Relaxed point defects in Ag2HgGeS4 (Pc)

Each is one defect in a periodic cell, named by the atoms that it adds and removes. Nearby atoms may have rearranged, and its site needn't be the most stable one. Unless it was free, the lattice is the bulk crystal's, which may come from another functional.

Hg in place of one Ag atom (Ag11Ge6Hg7S24, charge +1), relaxed in r2SCAN:
48
Lattice="-6.6617 6.9279 -0.0124 -6.6932 0 -8.0434 -6.6302 -6.9279 8.0185" pbc="T T T"
Hg -10.151 2.203 -6.237
Ag -13.507 4.743 -5.972
S -5.875 -0.803 -4.081
Ge -13.348 1.241 -4.059
S -8.944 1.268 -4.078
Ag -9.977 -1.086 -4.024
Ge -6.685 1.273 -4.018
Ag -9.969 5.911 -4.043
S -12.662 2.3 -2.167
Hg -13.471 -2.168 -2.111
Hg -6.795 -2.037 -2.069
S -6.009 2.278 -2.145
Hg -6.674 4.786 -2.122
Ag -16.836 2.167 -1.974
Hg -10.141 2.178 -2.012
S -9.309 -2.314 -1.878
S -9.29 4.651 -1.884
S -15.863 0.811 -0.072
S -2.512 0.781 -0.052
Ag -13.261 -5.881 -0.008
Ge -16.689 -1.263 -0.034
S -12.261 -1.295 -0.012
Ge -10.041 -1.279 -0.034
Ge -3.368 -1.278 0.015
S -9.202 0.825 -0.032
Ag -13.319 1.018 0.027
Ag -6.612 1.021 0.02
S -5.597 5.628 0.038
S -5.594 -1.323 0.061
S -15.97 -2.275 1.83
S -9.328 -2.257 1.837
S -9.296 4.63 1.841
Hg -10.091 -4.77 1.901
Ag -13.478 -2.19 2.031
Hg -10.127 2.165 1.997
S -12.643 -4.616 2.146
Ag -6.848 -2.194 2.097
S -12.652 2.311 2.135
S -5.984 2.313 2.148
S -12.519 -0.797 3.91
S -8.92 -5.608 4.033
Ag -9.952 -1.041 4.023
S -5.834 -0.821 3.963
Ge -13.353 1.271 3.995
S -8.881 1.288 4.053
S -5.959 -4.641 5.86
Ag -10.136 -4.758 6.086
S -9.31 -2.314 6.156

Hg in place of one Ge atom (Ag12Ge5Hg7S24, charge -2), loosely relaxed in r2SCAN:
48
Lattice="-6.6617 6.9279 -0.0124 -6.6932 0 -8.0434 -6.6302 -6.9279 8.0185" pbc="T T T"
S -12.267 5.778 -8.019
Ag -13.548 4.711 -6.091
Hg -10.189 2.09 -5.993
S -5.692 -1.127 -4.178
Hg -6.649 1.21 -4.059
Ag -9.999 -1.067 -3.976
Ge -13.403 1.245 -4.018
Ag -9.848 5.856 -3.998
S -9.182 1.283 -3.931
Hg -6.745 -2.137 -2.252
Hg -13.456 -2.126 -2.073
S -12.776 2.225 -2.12
Ag -10.301 2.264 -1.965
Hg -6.652 4.599 -2.027
Ag -16.808 2.174 -1.939
S -5.841 2.292 -1.895
S -9.294 -2.32 -1.845
S -9.25 4.606 -1.829
Ag -13.336 -5.785 -0.094
S -15.815 0.818 -0.052
S -9.202 0.835 -0.109
S -5.587 -1.387 -0.015
S -12.222 -1.263 -0.007
Ge -3.362 -1.267 -0.017
Ge -16.682 -1.236 -0.02
Ge -9.996 -1.245 -0.022
S -2.546 0.798 0.009
Ag -6.642 0.935 0.053
Ag -13.291 1.015 0.077
S -15.957 -2.315 1.774
S -9.288 -2.239 1.839
Hg -10.22 -4.781 1.883
S -12.624 -4.436 1.87
Hg -10.037 2.167 1.866
S -9.335 4.66 1.863
Ag -6.818 -2.173 2.038
Ag -13.49 -2.086 2.062
S -12.605 2.323 2.128
S -6.058 2.253 2.154
S -8.907 -5.593 3.986
Ag -10.002 -1.026 3.985
S -12.556 -0.794 3.988
S -5.901 -0.834 3.956
Ge -13.344 1.283 3.964
S -8.95 1.302 4.031
S -5.934 -4.598 5.798
Ag -10.008 -4.726 6.103
S -9.289 -2.247 6.137

Hg in place of one Ge atom (Ag12Ge5Hg7S24, charge -1, atomic moments summing to 0.8 μB), loosely relaxed in r2SCAN:
48
Lattice="-6.6617 6.9279 -0.0124 -6.6932 0 -8.0434 -6.6302 -6.9279 8.0185" pbc="T T T"
S -12.265 5.779 -8.008
Ag -13.503 4.679 -6.076
Hg -10.202 2.123 -6.019
S -5.709 -1.077 -4.177
Ag -10.035 -1.075 -3.98
Ge -13.409 1.244 -4.017
Hg -6.695 1.249 -4.013
Ag -9.881 5.875 -3.997
S -9.205 1.271 -3.949
Hg -6.718 -2.163 -2.244
Hg -13.455 -2.159 -2.092
S -12.741 2.228 -2.126
Ag -10.25 2.284 -1.961
Hg -6.678 4.607 -1.996
S -9.287 -2.299 -1.856
Ag -16.792 2.197 -1.927
S -5.829 2.294 -1.878
S -9.263 4.628 -1.839
Ag -13.322 -5.785 -0.117
S -9.22 0.846 -0.096
S -5.579 -1.362 -0.012
S -12.231 -1.271 -0.009
Ge -3.351 -1.254 -0.004
Ge -16.679 -1.235 -0.017
Ge -9.997 -1.245 -0.022
S -15.823 0.826 -0.045
S -2.538 0.814 0.013
Ag -6.675 0.926 0.038
Ag -13.301 1.008 0.039
S -15.951 -2.298 1.797
S -9.282 -2.231 1.847
Hg -10.185 -4.737 1.89
S -12.626 -4.495 1.878
Hg -10.047 2.183 1.891
S -9.311 4.666 1.863
Ag -6.795 -2.206 2.017
Ag -13.463 -2.148 2.014
S -6.064 2.245 2.146
S -12.614 2.296 2.118
S -5.913 -0.84 3.95
S -8.91 -5.609 3.991
Ag -10.025 -1.015 3.994
S -12.578 -0.835 3.981
Ge -13.346 1.254 3.958
S -8.951 1.296 4.041
S -5.924 -4.615 5.787
Ag -9.995 -4.704 6.109
S -9.296 -2.247 6.136

Ge in place of one S atom (Ag12Ge7Hg6S23, charge -2), loosely relaxed in r2SCAN:
48
Lattice="-6.6617 6.9279 -0.0124 -6.6932 0 -8.0434 -6.6302 -6.9279 8.0185" pbc="T T T"
Hg -9.982 2.108 -6.042
Ag -13.416 4.723 -6.033
Ge -6.734 1.279 -4.188
S -5.91 -0.856 -4.064
Ag -9.997 -1.144 -4.04
S -12.559 -0.813 -3.999
Ge -13.342 1.273 -4.025
Ag -9.994 5.974 -4.023
S -9.016 1.182 -3.913
S -12.66 2.291 -2.16
Hg -6.673 4.576 -2.244
Hg -6.818 -2.142 -2.134
S -6.04 2.117 -2.147
Hg -13.455 -2.182 -1.964
Ag -10.177 2.258 -1.962
Ag -16.758 2.139 -1.854
S -9.278 4.65 -1.916
S -9.341 -2.308 -1.842
Ag -13.321 -5.959 -0.076
Ge -16.698 -1.263 -0.075
S -2.588 0.803 -0.093
S -9.162 0.865 -0.086
S -5.613 5.59 -0.096
S -5.577 -1.398 0.025
Ge -3.352 -1.279 -0.042
S -12.215 -1.175 0.034
Ge -9.984 -1.217 0.016
S -15.831 0.762 -0.005
Ag -6.594 0.945 0.069
Ag -13.336 1.099 0.065
Ge -12.91 -4.417 1.839
S -16.043 -2.261 1.811
S -9.245 -2.246 1.809
S -9.246 4.648 1.8
Hg -10.061 2.14 1.911
Hg -10.486 -4.885 2.115
Ag -6.807 -2.109 2.123
S -12.578 2.379 2.133
Ag -13.527 -2.044 2.159
S -5.918 2.266 2.158
S -8.8 -5.602 3.998
Ag -9.87 -1.031 3.953
S -12.432 -0.745 3.95
Ge -13.252 1.323 4.009
S -8.885 1.35 4.059
S -5.881 -4.612 5.887
Ag -10.182 -4.803 5.967
S -9.306 -2.345 6.125

Ge in place of one S atom (Ag12Ge7Hg6S23, charge -1, atomic moments summing to 0.6 μB), relaxed in r2SCAN:
48
Lattice="-6.6617 6.9279 -0.0124 -6.6932 0 -8.0434 -6.6302 -6.9279 8.0185" pbc="T T T"
Hg -10.05 2.076 -5.987
Ag -13.435 4.721 -5.974
S -5.905 -0.785 -4.064
Ge -6.734 1.338 -4.113
Ag -9.977 -1.136 -4.026
S -12.538 -0.81 -4.036
Ge -13.346 1.268 -4.015
Ag -10.011 5.976 -4.004
S -9.001 1.2 -3.884
S -12.661 2.299 -2.154
Hg -13.474 -2.158 -2.052
Hg -6.797 -2.129 -2.149
S -6.024 2.214 -2.125
Hg -6.696 4.678 -2.116
Ag -10.181 2.264 -1.944
S -9.281 4.66 -1.899
S -9.317 -2.323 -1.843
Ag -16.734 2.133 -1.835
Ag -13.403 -5.938 -0.245
S -9.179 0.84 -0.078
S -2.617 0.824 -0.058
S -5.572 -1.376 0.021
Ge -16.668 -1.253 -0.044
S -12.201 -1.282 0.009
Ge -9.959 -1.255 0.022
Ge -3.349 -1.281 -0.017
S -15.777 0.76 0.004
Ag -13.255 1.023 0.023
S -5.59 5.669 0.001
Ag -6.619 0.952 0.065
Ge -12.91 -4.468 1.795
S -16.059 -2.285 1.846
S -9.24 -2.274 1.838
S -9.255 4.639 1.821
Hg -10.049 2.125 1.928
Hg -10.456 -4.865 2.016
Ag -13.588 -1.987 2.042
Ag -6.786 -2.153 2.096
S -12.579 2.32 2.119
S -5.942 2.277 2.163
S -12.457 -0.805 3.947
S -8.824 -5.6 3.97
Ag -9.867 -1.04 3.972
Ge -13.279 1.276 3.974
S -8.884 1.329 4.072
S -5.849 -4.601 5.797
Ag -10.163 -4.805 5.963
S -9.308 -2.348 6.151

Ge in place of one Ag atom (Ag11Ge7Hg6S24, charge +3), loosely relaxed in r2SCAN:
48
Lattice="-6.6617 6.9279 -0.0124 -6.6932 0 -8.0434 -6.6302 -6.9279 8.0185" pbc="T T T"
Hg -10.239 2.213 -6.571
Ag -13.438 4.741 -5.943
Ge -13.228 1.179 -4.12
Ag -9.975 -0.935 -4.005
S -5.916 -0.79 -4.032
Ag -9.963 5.739 -3.972
Ge -6.656 1.309 -3.937
S -9.046 1.46 -3.942
Hg -13.521 -2.185 -2.155
S -12.308 2.26 -2.223
S -5.948 2.252 -2.058
Ag -16.88 2.134 -1.975
Ge -10.026 2.204 -2.039
S -9.308 -2.311 -1.934
Hg -6.856 -1.812 -1.939
S -9.335 4.366 -1.806
S -9.413 1.006 -0.184
S -12.329 -1.283 -0.072
Ge -10.129 -1.263 -0.14
S -2.457 0.624 -0.109
S -15.84 0.842 -0.056
Ag -13.298 1.066 -0.082
Ag -13.189 -5.841 0.006
Ge -16.664 -1.24 -0.019
Ag -6.826 1.004 0
Ge -3.448 -1.376 0.069
S -5.583 5.648 0.059
S -5.663 -1.318 0.183
S -15.996 -2.336 1.823
S -9.4 -2.147 1.776
Hg -10.073 -4.716 1.916
Ag -13.516 -2.239 1.942
S -9.248 4.699 1.913
S -12.674 2.257 2.122
S -6.011 2.295 2.079
S -12.676 -4.622 2.198
Ag -6.967 -2.322 2.151
Hg -10.194 2.385 2.389
S -12.54 -0.81 3.792
S -5.808 -0.895 3.913
S -8.968 -5.726 4.017
Ag -9.97 -1 4.017
Ge -13.401 1.244 4.001
S -8.761 1.264 4.138
S -5.984 -4.655 5.847
Hg -12.839 -2.161 5.809
Ag -10.029 -4.779 6.107
S -9.339 -2.303 6.148

Ge in place of one Ag atom (Ag11Ge7Hg6S24, charge +1), loosely relaxed in r2SCAN:
48
Lattice="-6.6617 6.9279 -0.0124 -6.6932 0 -8.0434 -6.6302 -6.9279 8.0185" pbc="T T T"
Hg -10.099 2.139 -6.054
Ag -13.528 4.796 -5.991
Ge -13.367 1.289 -4.083
Ag -9.96 -1.041 -4.001
S -5.88 -0.821 -4.046
S -8.909 1.301 -3.961
Ag -9.992 5.886 -3.987
Ge -6.677 1.25 -3.913
Hg -13.499 -2 -2.163
S -12.662 2.263 -2.2
Hg -6.81 4.691 -2.187
Hg -6.774 -2.18 -2.07
S -5.948 2.256 -2.05
Ag -16.837 2.164 -1.996
S -9.312 -2.329 -1.882
Ag -10.195 2.138 -1.946
S -9.332 4.58 -1.875
S -15.885 0.844 -0.085
S -9.201 0.781 -0.067
Ag -13.288 0.921 -0.109
Ge -13.225 -5.739 -0.04
S -12.26 -1.41 0.004
Ge -10.025 -1.29 -0.038
S -5.559 -1.297 0.025
Ge -3.336 -1.331 0.009
Ge -16.715 -1.213 -0.026
S -2.445 0.762 -0.008
S -5.675 5.783 -0.008
Ag -6.655 1.005 0.099
S -16.037 -2.251 1.824
Hg -9.987 -4.715 1.92
S -9.295 -2.248 1.853
Hg -10.13 2.104 1.892
S -9.311 4.61 1.866
Ag -13.555 -2.201 2.028
Ag -6.792 -2.231 2.047
S -12.679 2.237 2.006
S -5.939 2.358 2.131
S -12.565 -4.581 2.306
S -12.517 -0.833 3.923
S -5.832 -0.779 3.891
Ge -13.345 1.241 3.89
S -8.909 -5.653 4.036
Ag -9.949 -1.028 4.021
S -8.903 1.304 4.001
S -5.929 -4.548 5.668
Ag -10.056 -4.756 6.111
S -9.327 -2.289 6.18

Ge in place of one Ag atom (Ag11Ge7Hg6S24, charge +2, atomic moments summing to 0.7 μB), relaxed in r2SCAN:
48
Lattice="-6.6617 6.9279 -0.0124 -6.6932 0 -8.0434 -6.6302 -6.9279 8.0185" pbc="T T T"
Hg -10.26 2.208 -6.384
Ag -13.489 4.758 -5.955
S -5.881 -0.805 -4.053
Ge -13.348 1.223 -4.089
Ag -9.99 -0.917 -3.978
Ge -6.647 1.284 -3.984
S -8.96 1.427 -3.997
Ag -9.939 5.783 -3.959
S -12.559 2.334 -2.244
Hg -13.487 -2.176 -2.123
S -5.955 2.244 -2.097
Hg -6.851 -1.948 -2.015
Ag -16.855 2.152 -1.962
Ge -10.049 2.224 -2.01
S -9.333 -2.302 -1.903
S -9.246 4.521 -1.82
Ge -10.083 -1.28 -0.057
S -15.839 0.81 -0.071
Ag -13.279 1.075 -0.109
Ag -13.219 -5.858 -0.011
Ge -16.681 -1.259 -0.027
S -12.296 -1.28 -0.023
Ge -3.392 -1.311 0.047
S -2.484 0.729 -0.049
S -9.29 0.888 -0.049
Ag -6.735 0.965 -0.004
S -5.597 5.636 0.048
S -5.615 -1.341 0.101
S -15.999 -2.31 1.834
S -9.349 -2.231 1.818
Hg -10.052 -4.767 1.905
S -9.294 4.694 1.909
Ag -13.517 -2.249 1.979
Ag -6.878 -2.243 2.136
S -12.689 2.278 2.106
Hg -10.165 2.279 2.13
S -6.054 2.299 2.098
S -12.63 -4.63 2.167
S -12.529 -0.808 3.825
S -8.943 -5.697 4.029
Ag -9.964 -1.049 4.02
S -5.836 -0.831 3.953
Ge -13.376 1.256 3.985
S -8.878 1.27 4.073
S -5.971 -4.648 5.841
Hg -13.013 -2.176 5.828
Ag -10.063 -4.777 6.093
S -9.319 -2.316 6.155

Ge in place of one Hg atom (Ag12Ge7Hg5S24, charge +2), loosely relaxed in r2SCAN:
48
Lattice="-6.6617 6.9279 -0.0124 -6.6932 0 -8.0434 -6.6302 -6.9279 8.0185" pbc="T T T"
Hg -10.218 2.111 -6.165
Ag -13.532 4.756 -5.947
S -8.841 1.413 -4.051
Ag -9.943 -0.916 -4.046
S -5.866 -0.835 -4.046
Ge -13.396 1.24 -4.036
Ag -9.976 5.934 -4.013
Ge -6.629 1.235 -3.945
Hg -13.435 -2.142 -2.188
S -12.635 2.24 -2.179
S -5.947 2.323 -2.133
Hg -6.82 4.802 -2.063
S -9.33 -2.333 -1.954
Hg -6.741 -2.203 -2.049
Ag -16.849 2.168 -1.984
Ag -10.12 2.091 -1.936
S -9.344 4.618 -1.895
Ge -10.096 -1.341 -0.128
S -2.505 0.826 -0.058
Ag -13.261 -5.871 0.017
S -12.306 -1.31 -0.02
S -5.601 -1.278 0.038
Ge -3.367 -1.256 -0.028
S -9.186 0.68 0.004
Ag -13.354 1.05 -0.034
Ag -6.615 1.056 0.012
Ge -16.726 -1.266 0.062
S -5.613 5.643 0.062
S -15.986 0.984 0.152
S -9.367 -2.518 1.804
S -9.318 4.689 1.844
S -15.945 -2.284 1.873
Hg -9.989 2.207 1.895
Ge -10.006 -4.723 1.993
Ag -13.452 -2.285 1.993
Ag -6.819 -2.245 2.071
S -12.598 2.292 2.065
S -12.317 -4.673 2.158
S -6.026 2.323 2.164
S -9.018 -5.48 3.888
Ag -9.976 -1.131 3.95
S -12.581 -0.829 3.908
S -5.841 -0.816 3.904
Ge -13.287 1.272 3.892
S -8.948 1.204 4.042
S -6.037 -4.661 5.803
Ag -10.086 -4.688 6.091
S -9.29 -2.174 6.204

Ge in place of one Hg atom (Ag12Ge7Hg5S24, charge +1, atomic moments summing to 0.7 μB), relaxed in r2SCAN:
48
Lattice="-6.6617 6.9279 -0.0124 -6.6932 0 -8.0434 -6.6302 -6.9279 8.0185" pbc="T T T"
Hg -10.178 2.121 -6.152
Ag -13.514 4.755 -5.961
S -5.891 -0.816 -4.056
Ag -9.971 -0.98 -4.033
Ge -13.387 1.256 -4.031
Ge -6.708 1.251 -3.991
S -8.931 1.355 -4.009
Ag -9.994 5.93 -4.038
S -12.658 2.265 -2.169
S -5.974 2.301 -2.163
Hg -6.764 -2.174 -2.064
Hg -13.425 -2.148 -2.143
Hg -6.802 4.782 -2.08
S -9.329 -2.312 -1.913
Ag -10.164 2.148 -1.929
Ag -16.805 2.171 -1.944
S -9.339 4.632 -1.902
Ge -10.051 -1.295 -0.067
S -2.529 0.825 -0.07
Ag -13.284 -5.882 0.014
Ge -16.702 -1.281 -0.004
S -12.273 -1.306 0.007
S -5.597 -1.284 0.034
Ge -3.365 -1.256 -0.028
S -9.184 0.757 -0.034
S -15.896 0.856 0.038
Ag -13.321 1.034 -0.003
Ag -6.611 1.055 0.002
S -5.601 5.632 0.032
S -9.314 -2.386 1.813
S -15.97 -2.292 1.842
S -9.308 4.681 1.834
Hg -10.017 2.193 1.9
Ge -10.028 -4.744 1.963
Ag -13.479 -2.25 2.027
Ag -6.807 -2.231 2.071
S -12.591 2.297 2.108
S -12.55 -4.649 2.16
S -6.008 2.315 2.162
S -8.915 -5.566 3.927
S -12.534 -0.829 3.924
S -5.853 -0.81 3.931
Ag -9.951 -1.088 3.965
Ge -13.278 1.265 3.951
S -8.931 1.255 4.042
S -5.97 -4.655 5.846
Ag -10.107 -4.738 6.02
S -9.283 -2.262 6.163

Ag in place of one Hg atom (Ag25Ge12Hg11S48, charge -1), loosely relaxed in r2SCAN:
96
Lattice="-6.6932 6.9279 -8.0434 -6.6932 -6.9279 -8.0434 -13.2919 6.9279 8.0061" pbc="T T T"
S -12.574 -0.797 -12.138
Ge -13.408 1.287 -12.11
S -15.642 1.263 -12.025
S -12.682 2.27 -10.217
Hg -13.44 4.745 -10.164
Ag -10.173 2.175 -10.094
Hg -20.164 4.801 -10.135
Ag -16.863 2.207 -10.009
S -9.356 -2.284 -9.922
S -16.002 4.632 -9.922
S -9.355 4.63 -9.917
Ge -10.051 -1.257 -8.057
S -15.894 0.824 -8.101
S -9.241 0.828 -8.115
Ge -23.355 5.69 -8.092
Ge -16.701 5.67 -8.063
Ge -10.043 5.675 -8.058
S -12.282 -1.278 -8.027
Ag -13.334 1.045 -8.05
S -18.93 5.658 -8.038
S -12.274 5.657 -8.033
S -9.339 -2.268 -6.191
S -15.996 4.649 -6.197
S -22.671 4.656 -6.216
S -9.333 4.65 -6.193
Hg -10.081 -4.775 -6.102
Hg -16.786 2.144 -6.102
Hg -10.118 2.156 -6.135
Ag -13.502 -2.194 -5.991
Ag -6.833 -2.206 -5.98
Ag -13.501 4.746 -5.996
Ag -20.185 4.76 -5.999
Ag -6.832 4.756 -6.001
S -6.001 -4.603 -5.87
S -19.329 2.316 -5.908
S -12.665 2.305 -5.896
S -6 2.316 -5.883
S -12.541 -0.811 -4.079
S -5.878 -0.802 -4.077
Ag -23.296 5.966 -4.065
S -19.203 6.118 -4.093
S -12.542 6.105 -4.07
S -22.25 8.253 -4.118
Ag -16.649 -1.02 -4.014
Ag -9.977 -1.026 -4.017
Ge -20.025 1.267 -4.048
S -15.59 1.301 -3.984
Ge -13.36 1.269 -4.031
S -8.928 1.293 -4.006
Ge -6.697 1.275 -4.027
Ag -16.653 5.891 -4.015
Ag -9.984 5.876 -4.015
Ge -20.055 8.193 -4.044
S -15.573 8.197 -4.037
Ge -13.346 8.192 -4.044
S -19.317 2.286 -2.184
S -12.649 2.292 -2.17
S -5.992 2.307 -2.165
S -19.305 9.212 -2.187
S -12.657 9.223 -2.179
Hg -20.089 4.784 -2.108
Hg -13.477 4.782 -2.082
Hg -6.773 4.812 -2.129
Hg -20.095 11.696 -2.119
Ag -10.16 2.192 -1.967
Ag -3.491 2.205 -1.959
Ag -16.821 9.103 -2.01
Ag -16.827 2.176 -1.889
S -16.003 4.626 -1.879
S -9.315 4.621 -1.865
S -15.991 11.528 -1.901
S -9.188 0.822 -0.054
S -2.517 0.821 -0.054
S -15.854 7.759 -0.095
S -15.856 0.803 -0.035
Ag -13.339 1.039 0.01
Ag -6.63 1.048 0
Ag -19.914 1.064 0.03
S -18.908 5.674 0
Ge -16.671 5.674 0.001
S -12.242 5.651 0.012
Ge -10.013 5.668 -0.01
Ag -19.971 7.98 -0.023
Ag -13.303 7.968 -0.001
S -18.898 12.586 -0.026
S -15.992 4.614 1.811
Hg -10.13 2.148 1.927
Ag -16.802 2.171 1.855
S -9.304 4.65 1.852
Hg -16.733 9.104 1.876
Ag -13.522 4.743 2.027
S -12.638 2.315 2.139
S -5.948 2.305 2.145
Ag -16.594 5.869 3.948
S -12.515 6.116 3.934
S -15.561 8.21 4.008
